Relaxed structures from a DFT study of SiMe2(NMe2)2 adsorbed on TiN(111), with a full layer of O in the places of the next N, and H on one O in three

They can include metastable forms and reference structures, such as a clean host or a free molecule. Learned potentials proposed many of the starting structures, and made any amorphous part.

A slab (C6H22N38O24SiTi48), relaxed in r2SCAN+rVV10 with the first 48 atoms held:
139
Lattice="10.3475 0 0 -5.1737 8.9612 0 0 0 31" pbc="T T F"
O 1.725 0 5
O 6.898 0 5
O -0.862 1.494 5
O 4.311 1.494 5
O 1.725 2.987 5
O 6.898 2.987 5
O -0.862 4.481 5
O 4.311 4.481 5
O -3.449 5.974 5
O 1.725 5.974 5
O -0.862 7.468 5
O 4.311 7.468 5
Ti 3.449 0 5.95
Ti 8.623 0 5.95
Ti 0.862 1.494 5.95
Ti 6.036 1.494 5.95
Ti -1.725 2.987 5.95
Ti 3.449 2.987 5.95
Ti 0.862 4.481 5.95
Ti 6.036 4.481 5.95
Ti -1.725 5.974 5.95
Ti 3.449 5.974 5.95
Ti -4.311 7.468 5.95
Ti 0.862 7.468 5.95
N 0 0 7.17
N 5.174 0 7.17
N 2.587 1.494 7.17
N 7.761 1.494 7.17
N 0 2.987 7.17
N 5.174 2.987 7.17
N -2.587 4.481 7.17
N 2.587 4.481 7.17
N 0 5.974 7.17
N 5.174 5.974 7.17
N -2.587 7.468 7.17
N 2.587 7.468 7.17
Ti 1.725 0 8.389
Ti 6.898 0 8.389
Ti -0.862 1.494 8.389
Ti 4.311 1.494 8.389
Ti 1.725 2.987 8.389
Ti 6.898 2.987 8.389
Ti -0.862 4.481 8.389
Ti 4.311 4.481 8.389
Ti -3.449 5.974 8.389
Ti 1.725 5.974 8.389
Ti -0.862 7.468 8.389
Ti 4.311 7.468 8.389
N 0.861 1.498 9.617
N 6.035 1.497 9.616
N -1.72 2.988 9.616
N 3.454 2.988 9.617
N 0.862 4.478 9.613
N 6.033 4.477 9.614
N -1.727 5.979 9.616
N 3.448 5.978 9.615
N -4.309 7.468 9.616
N 0.866 7.468 9.615
N -1.727 8.958 9.615
N 3.447 8.958 9.612
Ti -0.001 0.001 10.839
Ti 2.587 1.494 10.842
Ti 7.763 1.494 10.838
Ti 2.589 4.478 10.839
Ti 7.76 4.48 10.839
Ti -0.002 5.974 10.837
Ti 5.173 5.971 10.839
Ti -0.002 8.959 10.838
Ti 0.004 2.993 10.856
Ti 5.176 2.985 10.857
Ti -2.591 7.47 10.854
Ti 2.588 7.469 10.857
N -0.859 1.498 12.07
N 4.314 1.504 12.069
N 1.712 2.986 12.07
N 6.885 2.989 12.068
N -0.857 4.469 12.067
N 4.315 4.473 12.075
N -3.443 5.981 12.068
N 1.729 5.984 12.064
N -0.87 7.468 12.072
N 4.301 7.468 12.065
N -3.441 8.95 12.07
N 1.73 8.951 12.064
Ti 0.899 1.422 13.248
Ti 6.072 1.426 13.237
Ti 8.543 2.985 13.245
Ti 0.904 4.552 13.247
Ti -1.68 5.904 13.246
Ti 5.955 7.467 13.245
Ti 8.65 0.043 13.266
Ti 3.494 0.072 13.258
Ti 3.366 2.993 13.254
Ti 6.076 4.553 13.259
Ti 3.475 5.933 13.26
Ti 0.81 7.472 13.264
O 2.584 1.489 14.277
O 7.76 1.491 14.273
O 2.583 4.483 14.283
O 7.76 4.476 14.274
O -0.003 5.971 14.27
O 5.175 5.971 14.273
O -0.002 8.955 14.276
O 5.171 8.953 14.275
O 0.002 2.991 14.381
O 5.173 2.98 14.388
O -2.588 7.463 14.384
O 2.585 7.474 14.376
H 5.176 2.937 15.35
H 0.012 3.012 15.343
H -2.599 7.451 15.346
H 2.585 7.494 15.447
H 6.719 1.326 16.299
H 1.545 5.56 16.307
H 8.904 1.613 16.35
H 3.894 5.706 16.475
H 0.162 0.948 16.642
H 0.507 6.861 16.882
H 4.684 7.221 16.913
N 2.578 7.279 16.946
H 5.409 0.359 16.952
C -0.704 1.418 17.128
C 1.448 6.339 17.065
C 6.325 0.89 17.22
C 3.849 6.563 17.151
H -0.377 2.379 17.557
H 6.075 1.691 17.92
Si 2.409 8.728 17.991
H 1.416 5.87 18.056
N 9.086 0.571 18.165
H 3.955 6.201 18.184
H -4.605 8.636 18.749
C 10.064 0.228 19.174
H 0.119 1.134 19.645
H 0.805 7.825 19.636
C 1.85 8.14 19.676
H 4.448 8.574 19.958
H 2.429 7.296 20.056
H 1.921 8.951 20.404

A slab (C6H22N38O24SiTi48), relaxed in r2SCAN+rVV10 with the first 48 atoms held:
139
Lattice="10.3475 0 0 -5.1737 8.9612 0 0 0 31" pbc="T T F"
O 1.725 0 5
O 6.898 0 5
O -0.862 1.494 5
O 4.311 1.494 5
O 1.725 2.987 5
O 6.898 2.987 5
O -0.862 4.481 5
O 4.311 4.481 5
O -3.449 5.974 5
O 1.725 5.974 5
O -0.862 7.468 5
O 4.311 7.468 5
Ti 3.449 0 5.95
Ti 8.623 0 5.95
Ti 0.862 1.494 5.95
Ti 6.036 1.494 5.95
Ti -1.725 2.987 5.95
Ti 3.449 2.987 5.95
Ti 0.862 4.481 5.95
Ti 6.036 4.481 5.95
Ti -1.725 5.974 5.95
Ti 3.449 5.974 5.95
Ti -4.311 7.468 5.95
Ti 0.862 7.468 5.95
N 0 0 7.17
N 5.174 0 7.17
N 2.587 1.494 7.17
N 7.761 1.494 7.17
N 0 2.987 7.17
N 5.174 2.987 7.17
N -2.587 4.481 7.17
N 2.587 4.481 7.17
N 0 5.974 7.17
N 5.174 5.974 7.17
N -2.587 7.468 7.17
N 2.587 7.468 7.17
Ti 1.725 0 8.389
Ti 6.898 0 8.389
Ti -0.862 1.494 8.389
Ti 4.311 1.494 8.389
Ti 1.725 2.987 8.389
Ti 6.898 2.987 8.389
Ti -0.862 4.481 8.389
Ti 4.311 4.481 8.389
Ti -3.449 5.974 8.389
Ti 1.725 5.974 8.389
Ti -0.862 7.468 8.389
Ti 4.311 7.468 8.389
N 0.862 1.496 9.616
N 6.035 1.499 9.617
N -1.719 2.987 9.617
N 3.454 2.989 9.617
N 0.86 4.476 9.616
N 6.036 4.479 9.614
N -1.724 5.976 9.614
N 3.446 5.978 9.617
N -4.31 7.468 9.613
N 0.863 7.468 9.616
N -1.725 8.96 9.611
N 3.446 8.957 9.615
Ti 5.176 0.004 10.837
Ti 2.59 1.497 10.837
Ti 7.762 1.494 10.844
Ti -2.583 4.474 10.837
Ti 2.586 4.48 10.848
Ti 0.002 5.969 10.839
Ti 5.167 5.973 10.834
Ti 5.169 8.96 10.835
Ti 0.006 2.982 10.858
Ti 5.179 2.997 10.858
Ti -2.586 7.469 10.854
Ti 2.578 7.47 10.856
N -0.859 1.505 12.069
N 4.312 1.495 12.073
N 1.71 2.992 12.072
N 6.884 2.985 12.072
N -0.861 4.478 12.077
N 4.317 4.465 12.072
N -3.447 5.978 12.055
N 1.731 5.983 12.072
N -0.87 7.468 12.058
N 4.308 7.467 12.072
N 1.735 8.95 12.07
N -3.445 8.955 12.054
Ti 0.905 1.426 13.233
Ti 6.073 1.417 13.246
Ti 6.079 4.554 13.247
Ti 3.496 5.904 13.245
Ti 0.78 7.467 13.242
Ti 3.458 0.022 13.273
Ti 8.67 0.072 13.252
Ti 3.362 2.978 13.252
Ti 8.538 2.995 13.251
Ti 0.899 4.56 13.26
Ti -1.712 5.957 13.268
Ti 6.015 7.471 13.264
O 2.588 1.481 14.29
O 7.761 1.489 14.281
O 2.586 4.478 14.282
O 7.758 4.483 14.285
O -0.011 5.978 14.299
O 5.179 5.976 14.286
O -2.596 7.469 14.301
O 5.175 8.95 14.285
O -0.006 8.958 14.281
O 0 2.982 14.387
O 5.173 2.985 14.384
O 2.588 7.464 14.385
H 0.017 2.962 15.349
H 5.177 2.989 15.345
H 2.591 7.451 15.346
H -2.58 7.511 15.761
H 0.561 0.742 16.205
H 5.049 6.761 16.348
H -0.371 7.81 16.444
H -1.297 5.689 16.466
H -3.016 5.419 16.738
H 3.858 0.288 16.802
N -2.401 7.437 16.847
H 1.904 1.469 17.082
C -2.152 5.989 17.073
C -1.156 8.21 17.085
C 1.019 0.842 17.195
C 5.108 6.936 17.429
H 4.174 7.403 17.756
Si -3.842 8.088 17.803
H 0.313 1.341 17.864
H 5.18 5.962 17.915
H -1.95 5.809 18.131
H -0.873 8.136 18.137
H 2.421 1.115 19.452
N -3.424 8.087 19.467
H 6.344 6.1 19.829
C 2.383 0.254 20.119
C -3.503 6.928 20.331
H 3.411 0.021 20.431
H -2.506 6.582 20.643
H 1.826 0.547 21.019
H -4.068 7.159 21.243

A slab (C6H22N38O24SiTi48), relaxed in r2SCAN+rVV10 with the first 48 atoms held:
139
Lattice="10.3475 0 0 -5.1737 8.9612 0 0 0 31" pbc="T T F"
O 1.725 0 5
O 6.898 0 5
O -0.862 1.494 5
O 4.311 1.494 5
O 1.725 2.987 5
O 6.898 2.987 5
O -0.862 4.481 5
O 4.311 4.481 5
O -3.449 5.974 5
O 1.725 5.974 5
O -0.862 7.468 5
O 4.311 7.468 5
Ti 3.449 0 5.95
Ti 8.623 0 5.95
Ti 0.862 1.494 5.95
Ti 6.036 1.494 5.95
Ti -1.725 2.987 5.95
Ti 3.449 2.987 5.95
Ti 0.862 4.481 5.95
Ti 6.036 4.481 5.95
Ti -1.725 5.974 5.95
Ti 3.449 5.974 5.95
Ti -4.311 7.468 5.95
Ti 0.862 7.468 5.95
N 0 0 7.17
N 5.174 0 7.17
N 2.587 1.494 7.17
N 7.761 1.494 7.17
N 0 2.987 7.17
N 5.174 2.987 7.17
N -2.587 4.481 7.17
N 2.587 4.481 7.17
N 0 5.974 7.17
N 5.174 5.974 7.17
N -2.587 7.468 7.17
N 2.587 7.468 7.17
Ti 1.725 0 8.389
Ti 6.898 0 8.389
Ti -0.862 1.494 8.389
Ti 4.311 1.494 8.389
Ti 1.725 2.987 8.389
Ti 6.898 2.987 8.389
Ti -0.862 4.481 8.389
Ti 4.311 4.481 8.389
Ti -3.449 5.974 8.389
Ti 1.725 5.974 8.389
Ti -0.862 7.468 8.389
Ti 4.311 7.468 8.389
N 0.862 1.495 9.614
N 6.032 1.498 9.617
N -1.723 2.987 9.613
N 3.451 2.988 9.616
N 0.862 4.479 9.611
N 6.032 4.476 9.615
N -1.725 5.976 9.616
N 3.448 5.979 9.617
N -4.306 7.467 9.616
N 0.867 7.47 9.617
N -1.726 8.957 9.616
N 3.449 8.96 9.614
Ti 5.174 0 10.847
Ti 2.589 1.489 10.839
Ti 7.753 1.492 10.835
Ti 2.588 4.484 10.839
Ti 7.755 4.479 10.835
Ti 0.003 5.978 10.836
Ti 5.175 5.973 10.844
Ti -5.17 8.954 10.835
Ti 0.001 2.989 10.854
Ti 5.166 2.989 10.858
Ti -2.58 7.463 10.857
Ti 2.592 7.477 10.858
N -0.86 1.497 12.054
N 4.319 1.503 12.073
N 1.717 2.987 12.058
N 6.895 2.986 12.073
N -0.857 4.474 12.055
N 4.321 4.469 12.071
N -3.446 5.986 12.068
N 1.725 5.975 12.073
N -0.877 7.472 12.071
N 4.297 7.465 12.071
N 1.731 8.947 12.072
N -3.447 8.958 12.075
Ti 8.665 0.074 13.249
Ti 3.368 2.987 13.244
Ti -1.685 5.905 13.233
Ti 3.486 5.896 13.248
Ti 0.778 7.461 13.247
Ti 5.951 7.475 13.248
Ti 3.487 0.08 13.259
Ti 6.087 1.423 13.25
Ti 0.877 1.477 13.263
Ti 8.601 2.988 13.264
Ti 0.874 4.499 13.276
Ti 6.083 4.553 13.252
O -0.001 0 14.28
O 2.575 1.494 14.299
O 7.77 1.495 14.29
O -0.01 2.985 14.301
O -2.58 4.477 14.286
O 2.58 4.478 14.285
O 0 5.964 14.286
O 5.174 5.971 14.28
O -0.001 8.958 14.283
O 5.175 2.984 14.388
O -2.586 7.463 14.385
O 2.585 7.464 14.384
H 5.172 2.969 15.349
H -2.573 7.438 15.346
H 2.577 7.453 15.344
H -0.051 2.909 15.757
H 7.378 3.485 16.181
H -0.776 5.609 16.324
H 2.16 2.754 16.427
H 0.839 0.851 16.473
H 9.455 0.925 16.767
N 0.1 2.786 16.843
H 1.514 4.357 16.768
C 0.07 1.322 17.083
H 7.424 1.992 17.112
C 1.473 3.311 17.066
C 7.517 3.075 17.186
C -0.928 5.48 17.402
H -1.822 6.04 17.694
H 6.724 3.456 17.836
Si -1.199 3.694 17.791
H -0.074 5.931 17.91
H 0.243 1.122 18.142
H 1.749 3.195 18.116
H 7.981 1.766 19.467
N -0.985 3.347 19.459
H 0.447 4.847 19.798
C 8.714 2.235 20.123
C -0.011 4.001 20.309
H 9.436 1.465 20.43
H 0.791 3.314 20.614
H 8.192 2.573 21.028
H -0.485 4.377 21.225

A slab (C6H22N38O24SiTi48), relaxed in r2SCAN+rVV10 with the first 48 atoms held:
139
Lattice="10.3475 0 0 -5.1737 8.9612 0 0 0 31" pbc="T T F"
O 1.725 0 5
O 6.898 0 5
O -0.862 1.494 5
O 4.311 1.494 5
O 1.725 2.987 5
O 6.898 2.987 5
O -0.862 4.481 5
O 4.311 4.481 5
O -3.449 5.974 5
O 1.725 5.974 5
O -0.862 7.468 5
O 4.311 7.468 5
Ti 3.449 0 5.95
Ti 8.623 0 5.95
Ti 0.862 1.494 5.95
Ti 6.036 1.494 5.95
Ti -1.725 2.987 5.95
Ti 3.449 2.987 5.95
Ti 0.862 4.481 5.95
Ti 6.036 4.481 5.95
Ti -1.725 5.974 5.95
Ti 3.449 5.974 5.95
Ti -4.311 7.468 5.95
Ti 0.862 7.468 5.95
N 0 0 7.17
N 5.174 0 7.17
N 2.587 1.494 7.17
N 7.761 1.494 7.17
N 0 2.987 7.17
N 5.174 2.987 7.17
N -2.587 4.481 7.17
N 2.587 4.481 7.17
N 0 5.974 7.17
N 5.174 5.974 7.17
N -2.587 7.468 7.17
N 2.587 7.468 7.17
Ti 1.725 0 8.389
Ti 6.898 0 8.389
Ti -0.862 1.494 8.389
Ti 4.311 1.494 8.389
Ti 1.725 2.987 8.389
Ti 6.898 2.987 8.389
Ti -0.862 4.481 8.389
Ti 4.311 4.481 8.389
Ti -3.449 5.974 8.389
Ti 1.725 5.974 8.389
Ti -0.862 7.468 8.389
Ti 4.311 7.468 8.389
N 0.862 1.499 9.613
N 6.03 1.498 9.614
N -1.72 2.99 9.612
N 3.45 2.991 9.618
N 0.862 4.481 9.616
N 6.034 4.477 9.615
N -1.722 5.977 9.618
N 3.447 5.976 9.619
N -4.304 7.465 9.614
N 0.865 7.467 9.618
N -1.727 8.957 9.615
N 3.447 8.956 9.61
Ti 5.171 -0.001 10.839
Ti 2.586 1.493 10.841
Ti 7.755 1.494 10.82
Ti -2.586 4.479 10.84
Ti 5.175 5.973 10.841
Ti -5.17 8.954 10.823
Ti 0.004 2.993 10.856
Ti 5.171 2.988 10.855
Ti 2.584 4.483 10.854
Ti 0.003 5.975 10.854
Ti -2.584 7.465 10.857
Ti 2.588 7.469 10.857
N -0.856 1.5 12.043
N 4.315 1.504 12.068
N 1.709 2.992 12.073
N 6.883 2.99 12.061
N -0.851 4.47 12.072
N 4.313 4.478 12.079
N -3.441 5.983 12.069
N 1.725 5.975 12.09
N -0.867 7.468 12.08
N 4.302 7.461 12.061
N -3.439 8.949 12.065
N 1.725 8.949 12.058
Ti 8.661 0.06 13.215
Ti 0.901 1.438 13.238
Ti 6.085 1.429 13.236
Ti 8.556 2.99 13.233
Ti 5.955 7.476 13.242
Ti 3.503 0.069 13.257
Ti 3.365 2.987 13.251
Ti 0.889 4.529 13.296
Ti 6.072 4.558 13.255
Ti -1.685 5.9 13.251
Ti 3.474 5.922 13.277
Ti 0.803 7.463 13.278
O 5.181 0.009 14.289
O 10.341 0.001 14.267
O 2.583 1.484 14.273
O 7.772 1.484 14.253
O 2.588 4.475 14.294
O 7.756 4.464 14.281
O -0.006 5.973 14.294
O 5.179 5.977 14.28
O -0.039 2.925 14.374
O 5.167 2.987 14.374
O -2.587 7.465 14.388
O 2.602 7.512 14.376
H -0.287 2.576 15.301
H 5.17 2.973 15.337
H -2.56 7.436 15.348
H 2.755 7.889 15.31
H 7.087 2.881 16.346
H 6.174 1.379 16.435
H 0.924 0.57 16.512
H 5.095 7.835 16.455
H 1.55 2.193 16.698
H 4.001 6.497 16.719
N -0.539 2.05 16.847
H 0.156 4.036 16.848
H 1.709 6.811 16.877
N 3.101 8.39 16.853
C 6.847 2.034 16.993
C 0.803 1.49 17.077
C 4.258 7.502 17.062
H -1.555 3.877 17.227
H 1.022 8.377 17.291
Si 8.408 1.112 17.427
C -0.576 3.426 17.386
C 1.898 7.742 17.419
H 6.337 2.395 17.889
H 1.005 1.31 18.142
H 4.553 7.441 18.119
H -0.332 3.461 18.456
H 2.018 7.503 18.483
C 8.576 1.015 19.296
H 9.469 0.472 19.615
H 7.712 0.515 19.739
H 8.625 2.014 19.735

A slab (C6H22N38O24SiTi48), relaxed in r2SCAN+rVV10 with the first 48 atoms held:
139
Lattice="10.3475 0 0 -5.1737 8.9612 0 0 0 31" pbc="T T F"
O 1.725 0 5
O 6.898 0 5
O -0.862 1.494 5
O 4.311 1.494 5
O 1.725 2.987 5
O 6.898 2.987 5
O -0.862 4.481 5
O 4.311 4.481 5
O -3.449 5.974 5
O 1.725 5.974 5
O -0.862 7.468 5
O 4.311 7.468 5
Ti 3.449 0 5.95
Ti 8.623 0 5.95
Ti 0.862 1.494 5.95
Ti 6.036 1.494 5.95
Ti -1.725 2.987 5.95
Ti 3.449 2.987 5.95
Ti 0.862 4.481 5.95
Ti 6.036 4.481 5.95
Ti -1.725 5.974 5.95
Ti 3.449 5.974 5.95
Ti -4.311 7.468 5.95
Ti 0.862 7.468 5.95
N 0 0 7.17
N 5.174 0 7.17
N 2.587 1.494 7.17
N 7.761 1.494 7.17
N 0 2.987 7.17
N 5.174 2.987 7.17
N -2.587 4.481 7.17
N 2.587 4.481 7.17
N 0 5.974 7.17
N 5.174 5.974 7.17
N -2.587 7.468 7.17
N 2.587 7.468 7.17
Ti 1.725 0 8.389
Ti 6.898 0 8.389
Ti -0.862 1.494 8.389
Ti 4.311 1.494 8.389
Ti 1.725 2.987 8.389
Ti 6.898 2.987 8.389
Ti -0.862 4.481 8.389
Ti 4.311 4.481 8.389
Ti -3.449 5.974 8.389
Ti 1.725 5.974 8.389
Ti -0.862 7.468 8.389
Ti 4.311 7.468 8.389
N 0.863 1.495 9.615
N 6.034 1.499 9.617
N -1.72 2.987 9.617
N 3.454 2.989 9.617
N 0.861 4.476 9.616
N 6.035 4.479 9.614
N -1.725 5.976 9.613
N 3.446 5.979 9.616
N -4.309 7.467 9.614
N 0.864 7.468 9.616
N -1.726 8.96 9.611
N 3.446 8.957 9.615
Ti 5.175 0.004 10.838
Ti 2.589 1.497 10.838
Ti 7.759 1.493 10.843
Ti 2.588 4.482 10.847
Ti 7.763 4.474 10.836
Ti 0 5.969 10.838
Ti 5.165 5.972 10.835
Ti 5.17 8.96 10.835
Ti 0.006 2.981 10.853
Ti 5.179 2.998 10.859
Ti -2.585 7.469 10.856
Ti 2.579 7.469 10.857
N -0.858 1.506 12.067
N 4.311 1.494 12.074
N 1.709 2.99 12.071
N 6.883 2.984 12.07
N -0.862 4.479 12.074
N 4.317 4.466 12.073
N -3.445 5.978 12.057
N 1.733 5.984 12.071
N -0.87 7.467 12.059
N 4.309 7.466 12.072
N -3.445 8.956 12.056
N 1.734 8.95 12.07
Ti 8.67 0.073 13.249
Ti 0.905 1.421 13.242
Ti 6.073 1.418 13.246
Ti 3.364 2.979 13.248
Ti 8.536 2.995 13.245
Ti 6.075 4.553 13.246
Ti 3.502 5.903 13.249
Ti 0.782 7.467 13.237
Ti 3.454 0.014 13.276
Ti 0.901 4.559 13.253
Ti -1.711 5.96 13.279
Ti 6.017 7.472 13.261
O 2.582 1.484 14.286
O 7.759 1.489 14.279
O -2.588 4.481 14.281
O 2.583 4.479 14.283
O -0.011 5.969 14.287
O 5.182 5.978 14.298
O -2.587 7.466 14.314
O -0.006 8.958 14.289
O 5.173 8.958 14.279
O -0.003 2.985 14.382
O 5.17 2.982 14.389
O 2.593 7.466 14.381
H -0.009 2.977 15.343
H 5.153 2.972 15.35
H 2.612 7.466 15.342
H -2.693 7.435 15.812
H 4.319 0.694 16.226
H 5.39 7.397 16.289
H 6.606 5.419 16.372
H 0.677 8.075 16.413
H 0.932 6.339 16.516
H -2.021 5.4 16.765
H -4.274 8.938 16.805
N -2.94 7.295 16.87
H 2.924 1.374 17.041
C -2.984 5.82 17.045
C -4.304 7.871 17.02
C 0.835 7.254 17.112
C 3.837 0.799 17.202
H 1.774 7.423 17.66
H 4.496 1.368 17.865
H 5.677 7.691 18.032
Si -1.675 8.111 17.951
H 7.122 5.574 18.081
N -0.274 7.152 18.051
H -0.115 5.069 18.384
C -0.139 6.017 18.939
H 0.795 6.085 19.512
H 1.905 0.015 19.628
H -0.965 5.971 19.65
C -2.499 8.202 19.623
H -2.971 7.268 19.936
H -1.756 8.468 20.378

A slab (C6H22N38O24SiTi48), relaxed in r2SCAN+rVV10 with the first 48 atoms held:
139
Lattice="10.3475 0 0 -5.1737 8.9612 0 0 0 31" pbc="T T F"
O 1.725 0 5
O 6.898 0 5
O -0.862 1.494 5
O 4.311 1.494 5
O 1.725 2.987 5
O 6.898 2.987 5
O -0.862 4.481 5
O 4.311 4.481 5
O -3.449 5.974 5
O 1.725 5.974 5
O -0.862 7.468 5
O 4.311 7.468 5
Ti 3.449 0 5.95
Ti 8.623 0 5.95
Ti 0.862 1.494 5.95
Ti 6.036 1.494 5.95
Ti -1.725 2.987 5.95
Ti 3.449 2.987 5.95
Ti 0.862 4.481 5.95
Ti 6.036 4.481 5.95
Ti -1.725 5.974 5.95
Ti 3.449 5.974 5.95
Ti -4.311 7.468 5.95
Ti 0.862 7.468 5.95
N 0 0 7.17
N 5.174 0 7.17
N 2.587 1.494 7.17
N 7.761 1.494 7.17
N 0 2.987 7.17
N 5.174 2.987 7.17
N -2.587 4.481 7.17
N 2.587 4.481 7.17
N 0 5.974 7.17
N 5.174 5.974 7.17
N -2.587 7.468 7.17
N 2.587 7.468 7.17
Ti 1.725 0 8.389
Ti 6.898 0 8.389
Ti -0.862 1.494 8.389
Ti 4.311 1.494 8.389
Ti 1.725 2.987 8.389
Ti 6.898 2.987 8.389
Ti -0.862 4.481 8.389
Ti 4.311 4.481 8.389
Ti -3.449 5.974 8.389
Ti 1.725 5.974 8.389
Ti -0.862 7.468 8.389
Ti 4.311 7.468 8.389
N 0.862 1.495 9.616
N 6.035 1.5 9.616
N -1.719 2.987 9.617
N 3.454 2.989 9.617
N 0.861 4.476 9.616
N 6.035 4.48 9.615
N -1.725 5.976 9.613
N 3.446 5.979 9.617
N -4.31 7.468 9.613
N 0.864 7.468 9.616
N -1.726 8.96 9.61
N 3.446 8.957 9.615
Ti 5.176 0.005 10.835
Ti 2.59 1.498 10.837
Ti 7.759 1.493 10.844
Ti -2.584 4.475 10.837
Ti 2.588 4.481 10.847
Ti 0.001 5.969 10.835
Ti 5.166 5.973 10.837
Ti 5.169 8.96 10.837
Ti 0.006 2.982 10.856
Ti 5.179 2.997 10.861
Ti -2.586 7.469 10.854
Ti 2.58 7.469 10.857
N -0.859 1.505 12.07
N 4.312 1.496 12.072
N 1.71 2.99 12.072
N 6.883 2.985 12.072
N -0.861 4.479 12.074
N 4.317 4.467 12.075
N -3.446 5.978 12.057
N 1.734 5.983 12.07
N -0.87 7.466 12.054
N 4.308 7.467 12.075
N -3.446 8.955 12.055
N 1.735 8.951 12.069
Ti 0.905 1.422 13.243
Ti 6.073 1.418 13.246
Ti 8.536 2.995 13.248
Ti 6.078 4.553 13.25
Ti 0.783 7.469 13.232
Ti 3.458 0.02 13.265
Ti 8.67 0.072 13.255
Ti 3.364 2.979 13.251
Ti 0.901 4.559 13.254
Ti 3.501 5.904 13.253
Ti -1.711 5.956 13.272
Ti 6.015 7.47 13.265
O 2.584 1.48 14.29
O 7.758 1.49 14.281
O -2.585 4.484 14.286
O 2.584 4.478 14.283
O -0.008 5.974 14.287
O 5.182 5.979 14.298
O -2.582 7.47 14.299
O -0.007 8.951 14.284
O 5.174 8.957 14.282
O -0.002 2.985 14.383
O 5.172 2.984 14.388
O 2.582 7.464 14.385
H -0.009 2.986 15.344
H 5.163 2.988 15.35
H 2.556 7.451 15.346
H -2.587 7.565 15.756
H 4.528 0.857 16.169
H 0.117 6.85 16.308
H 6.523 5.74 16.438
H 5.543 7.843 16.479
H 1.309 0.34 16.757
H -2.113 5.494 16.781
N -2.759 7.506 16.843
H 3.237 1.566 17.137
C -2.997 6.057 17.075
C -4.007 8.273 17.083
C 4.128 0.939 17.185
C 0.096 7.054 17.385
H 1.026 7.559 17.661
H 4.872 1.428 17.82
Si -1.318 8.175 17.784
H 0.074 6.093 17.9
H -3.236 5.884 18.126
H -4.264 8.234 18.144
H 2.773 1.179 19.475
N -1.718 8.155 19.453
H -1.128 6.165 19.78
C 2.824 0.309 20.129
C -1.625 6.983 20.3
H 1.801 0.065 20.449
H -2.617 6.63 20.617
H 3.388 0.592 21.027
H -1.051 7.203 21.209

A slab (C6H22N38O24SiTi48), relaxed in rev-vdW-DF2 with the first 48 atoms held:
139
Lattice="10.362 0 0 -5.181 8.9737 0 0 0 31.0434" pbc="T T F"
O 1.727 0 5.007
O 6.908 0 5.007
O -0.863 1.496 5.007
O 4.317 1.496 5.007
O 1.727 2.991 5.007
O 6.908 2.991 5.007
O -0.863 4.487 5.007
O 4.317 4.487 5.007
O -3.454 5.982 5.007
O 1.727 5.982 5.007
O -0.863 7.479 5.007
O 4.317 7.479 5.007
Ti 3.454 0 5.958
Ti 8.635 0 5.958
Ti 0.863 1.496 5.958
Ti 6.045 1.496 5.958
Ti -1.727 2.991 5.958
Ti 3.454 2.991 5.958
Ti 0.863 4.487 5.958
Ti 6.045 4.487 5.958
Ti -1.727 5.982 5.958
Ti 3.454 5.982 5.958
Ti -4.317 7.479 5.958
Ti 0.863 7.479 5.958
N 0 0 7.18
N 5.181 0 7.18
N 2.591 1.496 7.18
N 7.772 1.496 7.18
N 0 2.991 7.18
N 5.181 2.991 7.18
N -2.591 4.487 7.18
N 2.591 4.487 7.18
N 0 5.982 7.18
N 5.181 5.982 7.18
N -2.591 7.479 7.18
N 2.591 7.479 7.18
Ti 1.727 0 8.401
Ti 6.908 0 8.401
Ti -0.863 1.496 8.401
Ti 4.317 1.496 8.401
Ti 1.727 2.991 8.401
Ti 6.908 2.991 8.401
Ti -0.863 4.487 8.401
Ti 4.317 4.487 8.401
Ti -3.454 5.982 8.401
Ti 1.727 5.982 8.401
Ti -0.863 7.479 8.401
Ti 4.317 7.479 8.401
N 0.862 1.5 9.63
N 6.043 1.499 9.629
N -1.722 2.992 9.629
N 3.459 2.992 9.63
N 0.863 4.484 9.627
N 6.042 4.483 9.628
N -1.729 5.987 9.63
N 3.453 5.986 9.629
N -4.315 7.479 9.629
N 0.867 7.479 9.628
N -1.729 8.97 9.628
N 3.452 8.971 9.626
Ti -0.001 0.002 10.854
Ti 2.591 1.496 10.856
Ti 7.774 1.496 10.854
Ti 0.003 2.997 10.871
Ti 5.184 2.99 10.871
Ti -2.591 4.486 10.853
Ti 2.593 4.485 10.853
Ti -0.002 5.984 10.851
Ti 5.181 5.98 10.853
Ti -2.594 7.481 10.869
Ti 2.591 7.48 10.871
Ti -0.001 8.972 10.853
N -0.861 1.5 12.085
N 4.32 1.506 12.083
N 1.714 2.991 12.084
N 6.895 2.993 12.083
N -0.858 4.475 12.081
N 4.321 4.48 12.088
N -3.448 5.99 12.082
N 1.731 5.992 12.078
N -0.871 7.479 12.086
N 4.307 7.479 12.079
N -3.446 8.963 12.085
N 1.733 8.963 12.08
Ti 8.66 0.042 13.287
Ti 3.499 0.072 13.274
Ti 0.9 1.424 13.265
Ti 6.081 1.428 13.255
Ti 3.371 2.997 13.27
Ti 8.555 2.988 13.263
Ti 0.905 4.558 13.262
Ti 6.084 4.56 13.275
Ti -1.683 5.913 13.264
Ti 3.48 5.942 13.274
Ti 0.813 7.482 13.281
Ti 5.964 7.478 13.263
O 2.588 1.492 14.302
O 7.77 1.493 14.303
O 2.586 4.489 14.307
O 7.771 4.483 14.3
O -0.002 5.979 14.295
O 5.182 5.98 14.297
O -0.002 8.969 14.301
O 5.179 8.965 14.301
O 0.001 2.996 14.406
O 5.179 2.986 14.412
O -2.592 7.475 14.409
O 2.589 7.48 14.408
H 5.183 2.947 15.384
H 0.009 3.02 15.378
H -2.602 7.465 15.381
H 2.594 7.453 15.489
H 6.724 1.233 16.362
H 8.909 1.548 16.427
H 1.552 5.452 16.354
H 3.913 5.606 16.509
H 0.17 0.882 16.698
H 0.503 6.767 16.922
H 5.414 0.25 17.026
H 4.707 7.118 16.997
N 2.588 7.179 17.001
C 1.449 6.241 17.114
C -0.701 1.342 17.202
C 3.859 6.453 17.209
C 6.336 0.789 17.291
H -0.373 2.306 17.647
H 6.082 1.594 17.999
H 1.409 5.769 18.113
Si 2.423 8.636 18.061
N 9.115 0.472 18.233
H 3.948 6.063 18.242
H -4.574 8.563 18.805
C 10.101 0.128 19.24
H 0.134 1.041 19.727
H 0.82 7.712 19.718
C 1.869 8.041 19.757
H 4.486 8.466 20.022
H 2.462 7.198 20.14
H 1.933 8.861 20.488
